Relaxed structures from a DFT study of interstitial O in a stack of monoclinic ZrO2(010) between TiN(001) electrodes with 5.5 more O per nm²

They can include metastable forms and reference structures, such as a clean host or a free molecule. Learned potentials proposed many of the starting structures, and made any amorphous part.

A periodic cell (N60O125Ti60Zr56), relaxed in r2SCAN:
301
Lattice="10.6607 0 0 3.6445 10.1684 0 0.5174 -0.2549 30.6042" pbc="T T T"
N 4.846 1.3 0.15
N 11.248 2.248 0.106
N 7.217 3.024 0.148
N 11.963 6.392 0.126
Ti 9.878 6.658 0.052
N 6.127 9.84 0.098
N 8.938 0.404 0.182
N 3.059 3.877 0.188
N 9.574 4.687 0.239
N 5.415 5.613 0.188
N 7.846 7.233 0.224
N 3.689 8.122 0.186
N 10.226 8.931 0.214
Ti 11.334 2.146 2.113
N 0.37 0.072 2.197
Ti 8.974 0.487 2.16
N 6.89 0.905 2.183
Ti 4.803 1.327 2.184
N 2.737 1.753 2.189
N 9.268 2.575 2.19
Ti 7.205 3.001 2.207
N 5.123 3.451 2.166
Ti 3.051 3.824 2.212
N 11.659 4.277 2.158
Ti 9.584 4.654 2.232
N 7.506 5.125 2.211
N 3.373 6.01 2.175
Ti 11.982 6.401 2.233
N 9.908 6.805 2.199
N 5.767 7.708 2.192
Ti 3.693 8.17 2.191
N 12.285 8.527 2.18
N 8.148 9.376 2.166
Ti 6.07 9.865 2.151
Ti 5.425 5.575 2.256
Ti 7.836 7.246 2.268
Ti 10.231 8.976 2.252
Ti 0.361 0.069 4.318
N 8.958 0.481 4.342
Ti 6.892 0.91 4.328
N 4.807 1.327 4.318
Ti 2.729 1.741 4.316
N 11.338 2.169 4.312
Ti 9.288 2.567 4.323
N 7.207 3.008 4.321
Ti 5.119 3.425 4.321
N 3.054 3.868 4.32
Ti 11.663 4.272 4.287
N 9.593 4.69 4.337
Ti 7.524 5.099 4.325
N 5.444 5.565 4.319
Ti 3.364 6.007 4.292
N 11.972 6.409 4.321
Ti 9.91 6.804 4.317
N 7.833 7.246 4.323
Ti 5.745 7.715 4.328
N 3.692 8.12 4.342
Ti 12.299 8.549 4.326
N 10.215 8.95 4.323
Ti 8.138 9.403 4.311
N 6.068 9.81 4.306
N 0.357 0.072 6.407
Ti 4.771 1.336 6.436
N 2.729 1.751 6.45
Ti 7.229 2.983 6.434
Ti 3.03 3.89 6.446
N 11.657 4.307 6.443
N 7.529 5.107 6.43
Ti 5.415 5.534 6.385
N 3.374 5.997 6.447
Ti 11.987 6.396 6.426
N 9.898 6.813 6.448
Ti 7.847 7.217 6.362
Ti 10.231 8.987 6.393
N 8.146 9.371 6.423
N 6.87 0.908 6.461
Ti 11.347 2.169 6.541
N 9.289 2.582 6.457
N 5.127 3.424 6.452
Ti 9.613 4.645 6.468
N 5.767 7.662 6.468
Ti 3.682 8.126 6.518
N 12.291 8.554 6.482
Ti 6.023 9.843 6.517
Ti 9.005 0.513 6.566
N 3.1 3.902 8.431
N 5.492 5.522 8.401
N 11.929 6.484 8.408
N 10.197 8.925 8.407
N 6.155 9.718 8.392
N 8.802 0.519 8.542
N 4.734 1.343 8.512
N 11.442 2.365 8.476
N 7.185 2.988 8.492
N 9.586 4.681 8.472
N 7.852 7.197 8.46
Ti 5.126 3.439 8.62
Ti 5.894 7.534 8.572
N 3.702 8.025 8.555
Ti 8.176 9.344 8.647
Ti 7.504 5.062 8.716
Ti 9.853 6.791 8.668
Ti 12.136 8.528 8.719
Ti 6.848 0.962 8.752
Ti 2.659 1.834 9.019
Ti 11.688 4.408 9.008
Ti 3.352 6.009 8.975
Ti 9.497 2.446 9.214
Ti 4.425 9.55 9.859
O 10.375 1.083 10.441
O 12.763 5.32 10.36
O 5.822 8.184 10.404
O 8.375 9.233 10.436
O 5.146 3.408 10.528
O 7.457 5.097 10.512
O 9.98 6.41 10.509
O 2.117 0.59 10.641
O 6.849 0.847 10.602
O 10.705 3.692 10.559
O 4.393 6.054 10.592
O 11.75 8.577 10.566
O 2.583 2.804 10.696
O 8.487 2.63 10.987
O 3.521 8.896 11.203
Zr 8.804 0.189 11.582
Zr 3.57 4.456 11.594
Zr 9.084 4.646 11.581
Zr 3.667 -0.087 11.817
Zr 11.574 2.196 11.929
Zr 6.434 2.51 11.872
Zr 5.066 7.342 12.129
Zr 10.67 7.519 12.105
O 4.756 1.332 12.668
O 3.593 6.141 12.939
O 9.097 6.245 12.88
O 10.083 1.095 12.98
O 2.282 3.623 13.12
O 10.346 3.623 13.132
O 5.003 3.721 13.142
O 7.665 3.731 13.124
O 6.71 8.697 13.091
O 12.098 8.844 13.12
O 2.124 1.044 13.24
O 7.45 1.105 13.169
O 9.437 8.778 13.156
O 6.337 6.256 13.36
O 11.65 6.304 13.388
O 4.202 8.555 13.502
Zr 8.009 7.381 14.148
Zr 3.609 2.349 14.188
Zr 8.935 2.333 14.19
Zr 13.31 7.412 14.247
Zr 6.236 4.633 14.619
Zr 11.574 4.594 14.616
Zr 10.704 9.695 14.626
Zr 5.363 9.69 14.705
O 3.493 0.616 15.316
O 8.727 0.653 15.402
O 2.53 5.709 15.435
O 7.902 5.727 15.379
O 2.154 3.195 15.726
O 4.807 3.243 15.688
O 7.474 3.222 15.732
O 10.147 3.242 15.69
O 9.245 8.319 15.686
O 11.88 8.331 15.738
O 6.571 8.324 15.751
O 3.863 8.308 15.878
O 6.094 0.662 16.007
O 10.575 5.711 16.046
O 0.766 0.66 16.058
O 5.247 5.727 16.067
Zr 3.566 4.626 16.804
Zr 8.887 4.623 16.785
Zr 8.045 9.693 16.788
Zr 13.336 9.725 16.827
Zr 6.195 2.34 17.226
Zr 10.65 7.406 17.231
Zr 11.528 2.353 17.25
Zr 5.308 7.428 17.259
O 4.474 1.251 17.934
O 8.938 6.338 17.942
O 9.82 1.272 17.977
O 3.628 6.316 17.995
O 2.296 3.723 18.288
O 7.626 3.723 18.29
O 10.293 3.741 18.347
O 6.769 8.807 18.286
O 9.436 8.813 18.342
O 12.095 8.802 18.289
O 4.968 3.717 18.35
O 4.097 8.819 18.416
O 1.811 1.249 18.686
O 7.135 1.247 18.674
O 6.275 6.335 18.714
O 11.606 6.337 18.696
Zr 3.529 2.323 19.395
Zr 8.851 2.341 19.404
Zr 7.995 7.413 19.4
Zr 13.333 7.42 19.416
Zr 6.233 4.616 19.843
Zr 11.562 4.62 19.841
Zr 10.707 9.7 19.837
Zr 5.379 9.699 19.856
O 3.47 0.607 20.549
O 7.965 5.686 20.545
O 8.781 0.616 20.553
O 2.621 5.693 20.563
O 4.795 3.215 20.89
O 10.119 3.225 20.886
O 3.941 8.294 20.924
O 9.273 8.3 20.886
O 11.933 8.309 20.949
O 2.131 3.222 20.953
O 7.46 3.229 20.98
O 6.604 8.301 20.958
O 0.771 0.619 21.281
O 6.128 0.602 21.298
O 5.299 5.68 21.319
O 10.615 5.688 21.307
Zr 3.572 4.602 22.007
Zr 8.899 4.605 22.021
Zr 8.041 9.682 22.006
Zr 13.375 9.701 22
Zr 6.187 2.334 22.443
Zr 11.511 2.351 22.434
Zr 10.662 7.412 22.431
Zr 5.337 7.403 22.459
O 4.492 1.221 23.16
O 9.807 1.235 23.203
O 3.623 6.31 23.176
O 8.937 6.331 23.161
O 2.304 3.731 23.503
O 10.309 3.732 23.542
O 4.084 8.785 23.542
O 6.76 8.779 23.497
O 9.427 8.791 23.54
O 12.09 8.806 23.478
O 4.98 3.706 23.564
O 7.655 3.719 23.555
O 1.826 1.238 23.809
O 7.161 1.272 23.883
O 6.268 6.303 23.937
O 11.63 6.321 23.88
Zr 3.521 2.313 24.582
Zr 8.891 2.338 24.646
Zr 7.968 7.374 24.612
Zr 13.303 7.382 24.59
Zr 5.306 9.735 25.016
Zr 10.675 9.723 24.972
Zr 6.274 4.571 25.103
Zr 11.599 4.629 25.076
O 3.324 0.627 25.746
O 7.914 5.73 25.846
O 8.629 0.712 25.894
O 2.61 5.693 25.888
O 4.829 3.136 26.088
O 2.185 3.177 26.136
O 10.216 3.289 26.058
O 3.835 8.309 26.058
O 9.196 8.299 26.094
O 11.882 8.394 26.091
O 6.484 8.352 26.192
O 5.867 0.552 26.331
O 11.234 0.68 26.308
O 7.525 3.248 26.311
O 10.563 5.852 26.4
O 5.189 5.611 26.462
Zr 7.889 9.669 27.199
Zr 13.305 9.681 27.241
Zr 3.603 4.426 27.269
Zr 9.077 4.682 27.27
Zr 6.227 2.119 27.548
Zr 5.114 7.34 27.514
Zr 11.559 2.26 27.626
Zr 10.584 7.643 27.583
O 4.434 1.145 28.38
O 4.201 8.927 28.468
O 10.027 3.312 28.574
O 2.058 3.791 28.628
O 12.261 8.372 28.633
O 2.088 0.807 28.659
O 7.436 0.944 28.679
O 10.213 0.984 28.695
O 5.298 3.512 28.707
O 3.899 5.99 28.663
O 9.136 8.79 28.666
O 7.771 4.83 28.77
O 10.136 6.163 28.811
O 6.576 7.595 28.789
Ti 0.768 -0.112 29.952
Ti 3.368 1.237 30.04
Ti 9.797 2.394 30.239
Ti 7.384 0.753 30.477
Ti 12.297 4.01 30.515
Ti 7.968 4.882 30.526
Ti 12.686 8.282 30.535
Ti 5.532 3.331 30.564
Ti 3.894 5.877 30.562
Ti 6.355 7.433 30.596
Ti 8.812 9 30.559

A periodic cell (N60O125Ti60Zr56), relaxed in r2SCAN:
301
Lattice="10.6607 0 0 3.6445 10.1684 0 0.5174 -0.2549 30.6042" pbc="T T T"
Ti 5.85 7.729 0.002
N 4.855 1.338 0.149
N 11.258 2.284 0.11
N 11.972 6.423 0.138
Ti 9.887 6.681 0.059
N 6.14 9.871 0.099
N 8.947 0.443 0.193
N 7.227 3.061 0.154
N 3.067 3.927 0.192
N 9.583 4.72 0.249
N 5.425 5.65 0.183
N 7.86 7.265 0.223
N 3.696 8.165 0.181
N 10.241 8.972 0.224
Ti 11.342 2.185 2.118
N 0.381 0.111 2.206
Ti 8.992 0.529 2.187
N 6.897 0.948 2.195
Ti 4.815 1.374 2.173
N 2.75 1.793 2.19
N 9.278 2.617 2.194
Ti 7.216 3.046 2.214
N 5.133 3.493 2.167
Ti 3.055 3.866 2.215
N 11.67 4.319 2.17
Ti 9.596 4.695 2.248
N 7.515 5.171 2.216
N 3.383 6.049 2.181
Ti 11.986 6.438 2.244
N 9.918 6.848 2.212
N 5.779 7.747 2.183
Ti 3.702 8.212 2.2
N 12.295 8.566 2.189
N 8.165 9.415 2.163
Ti 6.074 9.908 2.162
Ti 5.44 5.611 2.251
Ti 7.854 7.279 2.265
Ti 10.242 9.014 2.258
Ti 0.374 0.114 4.335
N 8.97 0.526 4.346
Ti 6.901 0.947 4.343
N 4.821 1.367 4.315
Ti 2.747 1.779 4.317
N 11.352 2.21 4.308
Ti 9.296 2.623 4.333
N 7.216 3.062 4.318
Ti 5.128 3.479 4.321
N 3.067 3.908 4.327
Ti 11.675 4.312 4.304
N 9.603 4.744 4.347
Ti 7.529 5.17 4.336
N 5.453 5.613 4.329
Ti 3.378 6.044 4.299
N 11.982 6.45 4.339
Ti 9.922 6.863 4.33
N 7.843 7.3 4.348
Ti 5.765 7.749 4.298
N 3.703 8.162 4.336
Ti 12.302 8.584 4.325
N 10.229 8.992 4.345
Ti 8.152 9.43 4.285
N 6.083 9.851 4.305
N 2.751 1.781 6.398
N 9.295 2.646 6.448
Ti 7.234 3.056 6.41
N 5.144 3.487 6.441
N 7.533 5.186 6.446
Ti 5.442 5.639 6.42
Ti 7.841 7.333 6.433
N 5.772 7.723 6.446
N 8.15 9.419 6.437
N 0.364 0.105 6.496
Ti 8.988 0.548 6.493
N 6.893 0.956 6.476
Ti 4.784 1.338 6.461
Ti 11.366 2.221 6.518
Ti 3.052 3.912 6.461
N 11.673 4.342 6.483
Ti 9.619 4.726 6.451
N 3.383 6.024 6.464
Ti 11.995 6.458 6.457
N 9.914 6.874 6.497
Ti 3.7 8.136 6.476
N 12.303 8.6 6.494
Ti 10.219 9.018 6.456
Ti 6.081 9.835 6.498
N 4.859 1.454 8.416
N 11.387 2.256 8.449
N 3.111 3.866 8.445
N 5.483 5.588 8.411
N 11.972 6.544 8.443
N 6.022 9.768 8.411
N 8.922 0.663 8.521
N 7.215 3.066 8.481
N 9.583 4.73 8.46
N 7.857 7.303 8.498
N 3.731 8.043 8.479
N 10.194 9.017 8.456
Ti 5.155 3.472 8.592
Ti 6.873 0.997 8.657
Ti 7.485 5.205 8.727
Ti 9.963 6.831 8.745
Ti 5.756 7.714 8.83
Ti 0.4 0.115 8.946
Ti 3.349 5.995 8.924
Ti 12.352 8.61 8.91
Ti 9.268 2.723 9.038
Ti 11.694 4.333 8.982
Ti 8.248 9.265 9.049
Ti 2.739 1.683 9.242
O 3.784 0.426 10.29
O 2.107 5.201 10.337
O 13.63 9.52 10.328
O 1.224 0.853 10.436
O 5.176 3.477 10.531
O 10.677 3.548 10.498
O 7.473 5.145 10.521
O 10.097 6.174 10.544
O 6.758 0.814 10.611
O 4.336 6.172 10.582
O 6.086 8.157 10.558
O 11.568 8.421 10.61
O 8.844 8.57 10.733
O 2.693 2.707 10.829
O 8.472 2.592 10.852
Zr 8.584 0.109 11.571
Zr 3.586 4.479 11.588
Zr 9.092 4.582 11.572
Zr 6.368 2.488 11.881
Zr 11.656 2.232 11.98
Zr 7.824 9.748 11.989
Zr 10.497 7.485 12.069
Zr 5.194 7.283 12.166
O 9.993 1.128 12.712
O 4.844 1.278 12.82
O 9.006 6.219 12.882
O 3.634 6.114 12.952
O 2.282 3.625 13.136
O 10.332 3.624 13.135
O 4.981 3.691 13.143
O 7.654 3.676 13.096
O 11.995 8.826 13.088
O 2.11 1.003 13.245
O 7.406 1.101 13.216
O 4.114 8.623 13.229
O 6.693 8.605 13.199
O 9.345 8.795 13.272
O 6.327 6.175 13.426
O 11.609 6.293 13.375
Zr 8.939 2.29 14.146
Zr 3.587 2.284 14.179
Zr 13.283 7.393 14.151
Zr 7.982 7.292 14.271
Zr 6.22 4.529 14.648
Zr 11.568 4.599 14.615
Zr 5.345 9.618 14.639
Zr 10.709 9.684 14.677
O 3.469 0.55 15.322
O 8.782 0.597 15.341
O 7.875 5.64 15.434
O 2.53 5.702 15.403
O 7.477 3.14 15.729
O 2.144 3.176 15.727
O 4.794 3.179 15.691
O 10.143 3.2 15.673
O 3.892 8.275 15.73
O 9.242 8.266 15.743
O 11.891 8.3 15.735
O 6.562 8.266 15.774
O 0.778 0.61 16.027
O 6.104 0.612 16.059
O 5.243 5.659 16.073
O 10.564 5.679 16.055
Zr 3.541 4.593 16.784
Zr 8.903 4.553 16.812
Zr 8.022 9.661 16.812
Zr 13.364 9.666 16.8
Zr 6.184 2.307 17.249
Zr 11.526 2.303 17.228
Zr 10.646 7.374 17.245
Zr 5.307 7.371 17.252
O 4.46 1.221 17.943
O 9.796 1.227 17.936
O 3.6 6.296 17.959
O 8.943 6.287 17.96
O 2.287 3.689 18.283
O 7.62 3.682 18.294
O 10.294 3.687 18.344
O 6.765 8.768 18.296
O 12.097 8.771 18.278
O 4.955 3.691 18.353
O 4.098 8.782 18.361
O 9.431 8.774 18.363
O 1.797 1.213 18.679
O 7.121 1.216 18.695
O 6.266 6.299 18.708
O 11.6 6.302 18.704
Zr 3.516 2.301 19.4
Zr 8.854 2.292 19.404
Zr 7.996 7.376 19.409
Zr 13.326 7.388 19.41
Zr 11.56 4.584 19.843
Zr 5.377 9.665 19.848
Zr 10.704 9.664 19.846
Zr 6.228 4.58 19.851
O 3.462 0.576 20.544
O 8.791 0.576 20.544
O 2.627 5.658 20.549
O 7.958 5.652 20.549
O 4.792 3.187 20.891
O 10.116 3.194 20.882
O 3.942 8.271 20.896
O 9.27 8.268 20.896
O 11.935 8.274 20.948
O 2.129 3.193 20.953
O 7.461 3.193 20.979
O 6.603 8.271 20.957
O 0.776 0.589 21.282
O 6.133 0.57 21.306
O 5.299 5.652 21.319
O 10.619 5.656 21.31
Zr 3.572 4.579 22.013
Zr 8.9 4.577 22.025
Zr 8.039 9.659 22.008
Zr 13.381 9.672 22.004
Zr 6.187 2.309 22.449
Zr 11.51 2.323 22.439
Zr 10.662 7.384 22.438
Zr 5.341 7.377 22.461
O 4.489 1.201 23.158
O 9.803 1.213 23.198
O 3.619 6.293 23.167
O 8.938 6.306 23.16
O 2.305 3.709 23.504
O 10.311 3.708 23.544
O 4.089 8.764 23.535
O 6.762 8.759 23.493
O 9.428 8.767 23.546
O 12.091 8.785 23.476
O 4.98 3.686 23.565
O 7.655 3.698 23.555
O 1.829 1.218 23.812
O 7.159 1.253 23.889
O 6.269 6.284 23.934
O 11.633 6.301 23.884
Zr 3.523 2.293 24.591
Zr 7.972 7.36 24.615
Zr 13.307 7.368 24.596
Zr 8.892 2.321 24.652
Zr 5.312 9.719 25.022
Zr 10.675 9.706 24.98
Zr 6.276 4.555 25.108
Zr 11.603 4.614 25.082
O 3.333 0.605 25.751
O 7.921 5.711 25.837
O 8.634 0.696 25.891
O 2.618 5.681 25.885
O 4.832 3.127 26.088
O 2.192 3.167 26.142
O 10.216 3.276 26.06
O 3.845 8.299 26.058
O 9.198 8.279 26.102
O 11.892 8.38 26.091
O 6.492 8.33 26.179
O 5.875 0.531 26.342
O 11.244 0.676 26.307
O 7.527 3.235 26.314
O 10.571 5.839 26.407
O 5.201 5.605 26.468
Zr 7.89 9.637 27.219
Zr 13.316 9.677 27.244
Zr 3.614 4.425 27.277
Zr 9.082 4.678 27.272
Zr 5.127 7.34 27.526
Zr 6.216 2.109 27.553
Zr 11.562 2.26 27.631
Zr 10.598 7.647 27.595
O 4.436 1.133 28.379
O 4.219 8.941 28.459
O 10.034 3.326 28.584
O 2.061 3.806 28.628
O 12.271 8.392 28.642
O 2.089 0.827 28.663
O 7.449 0.968 28.687
O 10.214 0.99 28.692
O 5.292 3.516 28.705
O 3.906 6.001 28.666
O 9.167 8.802 28.672
O 7.776 4.863 28.766
O 10.159 6.17 28.82
O 6.595 7.652 28.781
Ti 0.768 -0.098 29.95
Ti 3.374 1.251 30.039
Ti 9.809 2.42 30.255
Ti 7.404 0.785 30.482
Ti 12.309 4.042 30.51
Ti 7.976 4.913 30.523
Ti 5.538 3.363 30.571
Ti 3.903 5.915 30.569
Ti 12.694 8.322 30.558
Ti 8.828 9.038 30.581

A periodic cell (N60O125Ti60Zr56), relaxed in r2SCAN:
301
Lattice="10.6607 0 0 3.6445 10.1684 0 0.5174 -0.2549 30.6042" pbc="T T T"
Ti 9.793 6.638 0.049
Ti 5.757 7.651 0.007
N 4.771 1.262 0.143
N 11.162 2.232 0.104
N 7.131 3.003 0.146
N 11.882 6.37 0.118
N 6.041 9.822 0.099
N 8.863 0.39 0.177
N 2.982 3.856 0.178
N 9.488 4.672 0.234
N 5.339 5.59 0.183
N 7.771 7.203 0.231
N 3.606 8.103 0.185
N 10.151 8.905 0.211
Ti 11.242 2.121 2.103
N 11.571 4.252 2.141
Ti 5.982 9.844 2.147
N 0.279 0.045 2.193
Ti 8.886 0.456 2.155
N 6.801 0.874 2.182
Ti 4.71 1.303 2.171
N 2.65 1.723 2.184
N 9.173 2.55 2.176
Ti 7.117 2.978 2.197
N 5.034 3.42 2.154
Ti 2.957 3.784 2.202
Ti 9.488 4.635 2.227
N 7.417 5.1 2.212
N 3.285 5.989 2.166
Ti 11.891 6.381 2.231
N 9.818 6.783 2.204
N 5.68 7.681 2.196
Ti 3.605 8.143 2.184
N 12.196 8.504 2.179
Ti 10.138 8.942 2.247
N 8.062 9.344 2.161
Ti 5.341 5.544 2.253
Ti 7.755 7.208 2.269
Ti 0.264 0.03 4.317
N 8.851 0.45 4.337
Ti 6.778 0.861 4.318
N 4.713 1.286 4.31
Ti 2.643 1.691 4.333
N 11.236 2.141 4.281
Ti 9.169 2.525 4.308
N 7.105 2.978 4.315
Ti 5.038 3.4 4.301
N 2.959 3.841 4.284
Ti 11.552 4.261 4.27
N 9.491 4.666 4.327
Ti 7.428 5.082 4.331
N 5.353 5.536 4.315
Ti 3.276 5.974 4.283
N 11.877 6.382 4.308
Ti 9.813 6.798 4.327
Ti 5.653 7.678 4.318
N 3.596 8.087 4.334
Ti 12.19 8.525 4.331
N 10.116 8.918 4.347
Ti 8.045 9.345 4.287
N 5.97 9.771 4.314
N 7.731 7.217 4.361
Ti 2.931 3.871 6.346
N 0.228 0.04 6.354
Ti 4.701 1.229 6.443
N 2.62 1.733 6.427
Ti 11.181 2.148 6.449
N 9.156 2.554 6.409
Ti 7.121 2.944 6.425
N 5.025 3.41 6.402
N 11.556 4.288 6.375
Ti 9.491 4.623 6.438
Ti 5.349 5.519 6.371
N 3.276 5.943 6.419
Ti 11.891 6.358 6.385
Ti 7.73 7.241 6.448
N 8.019 9.33 6.415
N 6.765 0.86 6.475
N 7.427 5.071 6.451
N 9.813 6.778 6.468
N 5.655 7.635 6.536
Ti 3.594 8.111 6.498
N 12.184 8.522 6.505
Ti 10.073 8.949 6.487
Ti 5.944 9.75 6.537
Ti 8.879 0.477 6.569
N 4.676 1.419 8.396
N 11.268 2.421 8.35
N 2.968 3.833 8.381
N 5.378 5.431 8.389
N 11.89 6.396 8.413
N 5.778 9.887 8.431
Ti 2.626 1.892 8.511
N 7.023 2.943 8.498
N 9.478 4.671 8.459
N 7.814 7.066 8.524
N 3.552 7.873 8.473
N 10.055 8.855 8.482
N 8.692 0.496 8.567
Ti 5.02 3.429 8.618
Ti 9.885 6.666 8.648
Ti 7.456 4.978 8.721
Ti 5.473 7.38 8.734
Ti 12.227 8.489 8.695
Ti 6.638 0.97 8.754
Ti 3.205 5.883 8.866
Ti 11.586 4.339 8.993
Ti 9.551 2.183 9.243
Ti 8.147 8.861 9.302
Ti 5.356 10.055 10.219
O 6.233 8.129 10.308
O 10.585 1.049 10.434
O 2.216 1.85 10.408
O 2.206 5.048 10.382
O 3.682 0.043 10.466
O 10.24 6.175 10.508
O 4.455 6.321 10.485
O 6.376 0.854 10.639
O 4.974 3.428 10.553
O 10.721 3.621 10.574
O 7.432 4.824 10.574
O 11.991 8.601 10.581
O 9.03 8.402 10.832
O 8.539 2.374 10.987
O 4.095 9.109 11.28
Zr 9.167 4.647 11.58
Zr 9.18 0.119 11.665
Zr 3.739 4.744 11.662
Zr 6.53 2.621 11.764
Zr 11.655 2.333 12.01
Zr 10.803 7.498 12.003
Zr 5.28 7.543 12.092
Zr 8.379 9.958 12.054
O 9.198 6.287 12.826
O 3.796 6.311 12.915
O 5.178 1.486 13.002
O 2.403 3.691 12.966
O 6.994 8.815 13.045
O 7.711 1.061 13.114
O 10.33 1.155 13.065
O 7.758 3.736 13.126
O 5.081 3.903 13.124
O 12.325 8.821 13.131
O 2.329 1.146 13.181
O 10.401 3.714 13.153
O 9.691 8.796 13.249
O 6.473 6.347 13.396
O 11.792 6.323 13.357
O 4.428 8.593 13.607
Zr 9.019 2.378 14.2
Zr 3.733 2.454 14.159
Zr 8.132 7.391 14.177
Zr 13.479 7.478 14.287
Zr 6.352 4.689 14.616
Zr 11.671 4.686 14.626
Zr 5.574 9.851 14.639
Zr 10.915 9.766 14.676
O 3.668 0.716 15.313
O 8.888 0.706 15.429
O 2.67 5.734 15.399
O 8.03 5.749 15.388
O 7.596 3.25 15.729
O 2.261 3.25 15.673
O 4.936 3.302 15.683
O 10.263 3.283 15.697
O 6.698 8.406 15.727
O 9.369 8.351 15.715
O 12.017 8.37 15.76
O 3.944 8.302 15.939
O 6.255 0.68 16.047
O 10.694 5.76 16.047
O 0.919 0.68 16.068
O 5.372 5.777 16.071
Zr 9.003 4.642 16.808
Zr 3.688 4.669 16.811
Zr 8.163 9.732 16.786
Zr 13.478 9.746 16.865
Zr 6.301 2.38 17.23
Zr 11.639 2.393 17.234
Zr 5.42 7.491 17.241
Zr 10.747 7.461 17.247
O 4.58 1.292 17.933
O 9.044 6.368 17.949
O 9.939 1.311 17.986
O 3.734 6.349 17.998
O 2.394 3.754 18.263
O 5.064 3.755 18.349
O 7.723 3.755 18.288
O 10.391 3.776 18.346
O 6.87 8.844 18.276
O 12.192 8.837 18.3
O 9.529 8.849 18.355
O 4.195 8.859 18.43
O 1.906 1.286 18.685
O 7.229 1.283 18.684
O 6.365 6.372 18.712
O 11.699 6.367 18.696
Zr 3.616 2.35 19.389
Zr 8.941 2.363 19.407
Zr 8.077 7.441 19.399
Zr 13.425 7.44 19.42
Zr 6.311 4.657 19.849
Zr 11.64 4.653 19.848
Zr 5.463 9.739 19.867
Zr 10.787 9.735 19.852
O 3.552 0.636 20.547
O 8.039 5.714 20.546
O 8.86 0.642 20.556
O 2.698 5.715 20.56
O 2.198 3.247 20.947
O 4.865 3.243 20.888
O 10.188 3.252 20.887
O 4.012 8.317 20.928
O 9.343 8.326 20.891
O 7.529 3.256 20.98
O 6.675 8.33 20.959
O 12.005 8.332 20.954
O 0.836 0.643 21.282
O 6.197 0.627 21.305
O 5.364 5.704 21.321
O 10.68 5.71 21.307
Zr 3.633 4.616 22.014
Zr 8.957 4.622 22.028
Zr 8.103 9.701 22.015
Zr 13.437 9.715 22.012
Zr 6.242 2.361 22.442
Zr 11.562 2.377 22.434
Zr 10.714 7.437 22.431
Zr 5.39 7.428 22.459
O 4.537 1.246 23.155
O 9.852 1.255 23.201
O 3.667 6.329 23.168
O 8.982 6.349 23.161
O 2.344 3.748 23.499
O 10.349 3.748 23.545
O 4.129 8.8 23.539
O 6.807 8.793 23.499
O 9.471 8.809 23.537
O 12.134 8.82 23.482
O 5.021 3.727 23.561
O 7.696 3.737 23.555
O 1.859 1.251 23.805
O 7.199 1.286 23.882
O 6.301 6.319 23.944
O 11.66 6.332 23.882
Zr 3.548 2.325 24.578
Zr 8.921 2.346 24.647
Zr 8.003 7.381 24.61
Zr 13.334 7.381 24.587
Zr 5.331 9.749 25.023
Zr 10.705 9.74 24.982
Zr 6.297 4.582 25.109
Zr 11.623 4.643 25.089
O 3.346 0.638 25.731
O 8.654 0.717 25.894
O 2.634 5.695 25.88
O 7.935 5.743 25.853
O 3.852 8.314 26.049
O 4.842 3.14 26.081
O 2.193 3.175 26.14
O 10.225 3.305 26.063
O 9.224 8.317 26.082
O 11.894 8.394 26.095
O 6.501 8.364 26.208
O 5.891 0.574 26.331
O 11.242 0.683 26.303
O 7.533 3.252 26.308
O 10.583 5.859 26.41
O 5.203 5.6 26.473
Zr 7.914 9.688 27.186
Zr 13.311 9.665 27.235
Zr 3.604 4.409 27.286
Zr 9.078 4.689 27.283
Zr 5.114 7.332 27.508
Zr 6.216 2.15 27.559
Zr 11.537 2.261 27.629
Zr 10.576 7.643 27.589
O 4.41 1.151 28.37
O 4.198 8.919 28.466
O 9.989 3.292 28.574
O 2.012 3.795 28.621
O 12.24 8.37 28.636
O 2.055 0.813 28.664
O 7.394 0.938 28.685
O 10.18 0.965 28.689
O 5.23 3.518 28.697
O 3.856 5.994 28.653
O 9.092 8.767 28.664
O 7.724 4.787 28.755
O 10.07 6.154 28.799
O 6.536 7.54 28.815
Ti 0.72 -0.132 29.96
Ti 3.318 1.22 30.035
Ti 9.73 2.355 30.231
Ti 7.31 0.723 30.475
Ti 12.218 4 30.51
Ti 7.892 4.852 30.513
Ti 3.814 5.856 30.547
Ti 12.616 8.263 30.547
Ti 5.456 3.317 30.581
Ti 8.732 8.975 30.568
